Relaxed surfaces of PaCoGe (F-43m)

Miller indices refer to the conventional cell with roughly a = 6.1 Å. A slab's termination, or an adsorbate's site, needn't be the most stable one. Unless it was free, the lattice is the bulk crystal's, which may come from another functional.

A (100) slab (10 Co, 10 Ge and 10 Pa atoms), relaxed in r2SCAN:
30
Lattice="6.1103 0 0 0 6.1103 0 0 0 30.7758" pbc="T T F"
Co 1.528 4.583 8.439
Ge 3.088 0.032 9.331
Pa 6.091 0.02 9.292
Pa 3.074 3.035 9.292
Ge 6.077 3.023 9.331
Co 1.528 1.528 10.833
Co 4.583 4.583 10.832
Ge 6.108 0.003 12.318
Pa 0.003 3.059 12.343
Ge 3.057 3.053 12.318
Pa 3.052 6.107 12.343
Co 4.583 1.528 13.858
Co 1.528 4.583 13.865
Ge 3.053 0 15.388
Pa 6.108 0 15.388
Ge 0.002 3.055 15.388
Pa 3.057 3.055 15.388
Co 1.528 1.528 16.911
Co 4.583 4.583 16.918
Pa 3.052 0.003 18.433
Pa 0.003 3.052 18.433
Ge 3.057 3.058 18.458
Ge 6.108 6.108 18.458
Co 4.583 1.528 19.943
Co 1.528 4.583 19.942
Ge 6.077 3.087 21.445
Ge 3.088 6.078 21.445
Pa 3.074 3.075 21.484
Pa 6.091 6.09 21.484
Co 1.528 1.528 22.337

A (100) slab (5 Co, 5 Ge and 5 Pa atoms), relaxed in r2SCAN with the first 6 atoms held:
15
Lattice="4.3206 0 0 0 4.3206 0 0 0 29.2482" pbc="T T F"
Co 2.16 0 12.333
Pa 0 0 13.86
Ge 2.16 2.16 13.86
Co 0 2.16 15.388
Ge 0 0 16.915
Pa 2.16 2.16 16.915
Pa 0 0 7.817
Ge 2.16 2.16 7.818
Co 0 2.16 9.225
Ge 0 0 10.806
Pa 2.16 2.16 10.826
Co 2.16 0 18.384
Ge 2.16 2.16 19.928
Pa 0 0 19.979
Co 0 2.16 20.96

A (110) slab (7 Co, 7 Ge and 7 Pa atoms), relaxed in r2SCAN:
21
Lattice="4.3206 0 0 0 6.1103 0 0 0 28.4619" pbc="T T F"
Pa 0 0.143 7.706
Ge 0 3.061 7.778
Co 2.16 1.743 8.076
Co 0 4.944 9.425
Ge 2.16 0.064 9.879
Pa 2.16 3.103 9.946
Pa 0 5.921 12.046
Co 2.16 1.32 12.095
Ge 0 2.848 12.118
Pa 2.16 2.884 14.231
Co 0 4.472 14.231
Ge 2.16 5.946 14.231
Ge 0 2.848 16.344
Co 2.16 1.32 16.367
Pa 0 5.921 16.415
Pa 2.16 3.103 18.516
Ge 2.16 0.064 18.583
Co 0 4.944 19.037
Co 2.16 1.743 20.386
Ge 0 3.061 20.684
Pa 0 0.143 20.756

A (210) slab (10 Co, 10 Ge and 10 Pa atoms), relaxed in r2SCAN with the first 12 atoms held:
30
Lattice="6.1103 0 0 -3.0552 6.8315 0 0 0 28.4799" pbc="T T F"
Pa 0 1.366 11.849
Ge 3.055 1.366 11.849
Co 1.528 6.148 12.532
Ge 0 4.099 13.215
Pa 3.055 4.099 13.215
Co 1.528 2.049 13.898
Ge 0 0 14.582
Pa 3.055 0 14.582
Co -1.528 4.782 15.265
Pa 0 2.733 15.948
Ge 3.055 2.733 15.948
Co 4.583 0.683 16.631
Ge -0.172 6.79 7.792
Pa 5.792 0.062 7.864
Co 1.269 4.852 8.756
Pa 2.983 2.64 9.037
Ge -0.079 2.732 9.06
Co 1.119 0.558 9.491
Pa -0.078 5.442 10.471
Ge 2.962 5.411 10.486
Co 4.252 3.264 10.803
Ge 0.13 5.476 17.278
Pa 3.174 5.496 17.356
Co 1.536 3.404 17.948
Ge 0.07 1.384 18.734
Pa 3.089 1.396 18.679
Co -1.53 6.2 18.949
Pa 0.138 4.139 20.011
Ge 3.087 4.225 20.039
Co 4.857 2.66 20.313

A (311) slab (8 Co, 8 Ge and 8 Pa atoms), relaxed in r2SCAN with the first 9 atoms held:
24
Lattice="4.3206 0 0 -2.1603 7.165 0 0 0 29.778" pbc="T T F"
Pa 0 3.908 12.356
Co 0 1.303 12.816
Ge 2.16 5.862 13.277
Pa 2.16 0.651 14.198
Co 0 5.211 14.659
Ge 0 2.605 15.119
Pa 2.16 4.56 16.04
Co 2.16 1.954 16.501
Ge 0 6.514 16.962
Ge 0 1.548 8.061
Pa 2.16 3.442 8.655
Co 2.16 1.212 9.051
Ge 0 5.249 9.693
Pa 2.16 7.164 10.511
Co 2.16 4.552 10.975
Ge 2.16 1.996 11.409
Pa 0 1.315 17.877
Co 2.161 5.843 18.371
Ge 2.16 3.3 18.766
Pa 0 5.261 19.751
Co 0 2.732 20.028
Ge 0 0.085 20.676
Pa 2.16 2.158 21.507
Co 2.16 0.136 21.696
